Relaxed surfaces of NbLi3S4 (I-42m)

Miller indices refer to the conventional cell with roughly a = 5.6 Å, c = 10.9 Å. A slab's termination, or an adsorbate's site, needn't be the most stable one. Unless it was free, the lattice is the bulk crystal's, which may come from another functional.

A (112) slab (12 Li, 4 Nb and 16 S atoms), relaxed in r2SCAN+rVV10 with the first 8 atoms held:
32
Lattice="6.7316 0 0 0 7.9271 0 0 0 27.4448" pbc="T T F"
S 2.025 0 13.647
S 5.402 2.096 13.797
S 1.89 3.964 13.833
S 5.402 5.831 13.797
Li 6.462 0 14.57
Li 3.096 1.982 14.57
Nb 6.462 3.964 14.57
Li 3.096 5.945 14.57
S 3.496 2.093 7.301
S 3.496 5.834 7.301
S 6.66 3.964 7.376
Nb 4.515 3.964 8.101
Li 1.345 2.303 8.226
Li 1.345 5.624 8.226
Li 4.108 0 8.26
S 4.38 3.964 10.413
S 1.022 1.861 10.571
S 1.022 6.066 10.571
S 4.249 0 10.678
Li 5.438 2.033 11.347
Li 5.438 5.894 11.347
Nb 2.079 0 11.373
Li 2.128 3.964 11.362
S 6.441 3.964 16.869
S 6.31 0 16.979
S 3.031 1.917 16.991
S 3.031 6.011 16.991
Li 4.11 3.964 17.461
Li 0.762 1.917 17.586
Li 0.762 6.01 17.586
Nb 4.118 0 17.748
S 4.137 0 19.913

A (101) slab (18 Li, 6 Nb and 24 S atoms), relaxed in r2SCAN+rVV10:
48
Lattice="5.6053 0 0 0 12.2409 0 0 0 29.7293" pbc="T T F"
S 1.144 9.218 7.926
S 4.126 3.391 8.179
Li 4.899 5.717 8.736
Li 5.357 1.358 8.795
S 4.284 11.496 9.208
Li 2.344 7.757 9.272
S 1.542 5.508 9.525
Nb 5.569 9.71 9.728
Nb 2.797 3.648 9.971
S 4.392 7.746 10.336
S 1.527 1.786 10.381
Li 2.793 12.014 11.006
Li 0.091 6.011 11.459
S 1.402 10.095 11.498
S 4.193 4.121 11.731
Li 0.073 2.229 12.341
Li 3.007 8.409 12.355
S 4.191 0.347 12.957
S 1.512 6.625 13.249
Li 0.161 10.769 13.494
Li 2.908 4.686 13.704
S 1.594 2.715 14.232
S 4.406 8.917 14.343
Nb 2.922 0.929 14.758
Nb 0.119 7.166 14.971
S 1.604 11.418 15.386
S 4.396 5.379 15.497
Li 0.106 3.409 16.025
Li 2.963 9.566 16.236
S 4.314 1.47 16.481
S 1.389 7.748 16.772
Li 2.876 5.866 17.389
Li 0.205 11.927 17.374
S 1.39 3.974 17.999
S 4.204 10.24 18.231
Li 2.894 2.083 18.27
Li 5.595 8.322 18.723
S 4.329 6.308 19.348
S 1.589 0.349 19.394
Nb 5.6 4.447 19.759
Nb 2.766 10.626 20.002
S 4.345 2.587 20.205
Li 5.146 0.337 20.457
S 1.482 8.839 20.521
Li 2.555 6.736 20.934
Li 2.096 2.377 20.993
S 1.323 4.704 21.551
S 3.946 11.117 21.804

A (001) slab (18 Li, 6 Nb and 24 S atoms), relaxed in r2SCAN+rVV10 with the first 20 atoms held:
48
Lattice="7.9271 0 0 0 7.9271 0 0 0 31.1032" pbc="T T F"
Li 1.982 1.982 12.831
Li 5.945 1.982 12.831
Li 1.982 5.945 12.831
Li 5.945 5.945 12.831
S 0 1.867 14.24
S 3.964 2.096 14.24
S 3.964 5.831 14.24
S 0 6.06 14.24
Nb 0 0 15.552
Li 3.964 0 15.552
Li 0 3.964 15.552
Nb 3.964 3.964 15.552
S 1.867 0 16.863
S 6.06 0 16.863
S 2.096 3.964 16.863
S 5.831 3.964 16.863
Li 1.982 1.982 18.272
Li 5.945 1.982 18.272
Li 1.982 5.945 18.272
Li 5.945 5.945 18.272
S 3.793 1.813 8.758
S 0.17 2.151 8.758
S 0.17 5.776 8.758
S 3.793 6.115 8.758
Li 5.945 1.982 9.682
Li 5.945 5.945 9.682
Li 0.271 0 9.941
Li 3.692 3.964 9.941
Nb 3.794 0 10.072
Nb 0.17 3.964 10.072
S 5.86 0 11.207
S 6.031 3.964 11.207
S 2.032 0 11.545
S 1.931 3.964 11.545
S 3.957 1.872 19.685
S 0.007 2.092 19.685
S 0.007 5.835 19.685
S 3.957 6.055 19.685
Li 0.298 0 20.974
Nb 4.047 0 20.997
Li 3.665 3.964 20.974
Nb 7.844 3.964 20.997
S 6.05 0 22.251
S 5.84 3.964 22.251
S 2.339 0 22.399
S 1.625 3.964 22.399
Li 5.945 1.982 23.289
Li 5.945 5.945 23.289

A (213) slab (15 Li, 5 Nb and 20 S atoms), relaxed in r2SCAN+rVV10 with the first 17 atoms held:
40
Lattice="6.7316 0 0 2.3337 12.3147 0 0 0 26.4633" pbc="T T F"
Li 5.43 0.247 11.199
S 1.004 4.385 11.514
Li 2.064 2.16 11.715
S 4.224 6.179 12.034
Li 5.43 4.074 12.23
S 7.736 7.991 12.486
Nb 2.064 5.987 12.746
S 4.359 10.054 12.887
Li 5.43 7.901 13.261
S 7.736 12.04 13.577
Li 2.064 9.814 13.777
S 1.89 1.518 14.097
Li 5.43 11.728 14.293
S 5.402 3.331 14.548
Nb 6.462 1.327 14.808
S 2.025 5.394 14.949
Li 3.096 3.24 15.324
S 3.262 1.688 7.237
S 6.498 3.438 7.666
Li 0.937 1.41 7.937
S 3.306 5.243 8.237
Nb 4.372 3.25 8.432
Li 1.217 4.596 9.127
Li 3.336 0.638 9.323
S 3.396 9.079 9.364
Li 4.034 6.836 9.781
S 6.55 10.838 9.935
S 1.069 0.352 10.249
Li 8.021 9.046 10.41
S 4.342 2.428 10.623
Nb 4.399 10.611 10.687
S 5.316 7.273 15.517
Li 6.414 5.231 15.592
S 1.871 9.2 16.074
Li 3.103 7.258 16.26
S 5.307 10.955 16.551
Nb 6.385 8.964 16.782
S 6.426 0.849 16.955
Li 3.028 10.962 17.179
S 6.342 8.332 18.855
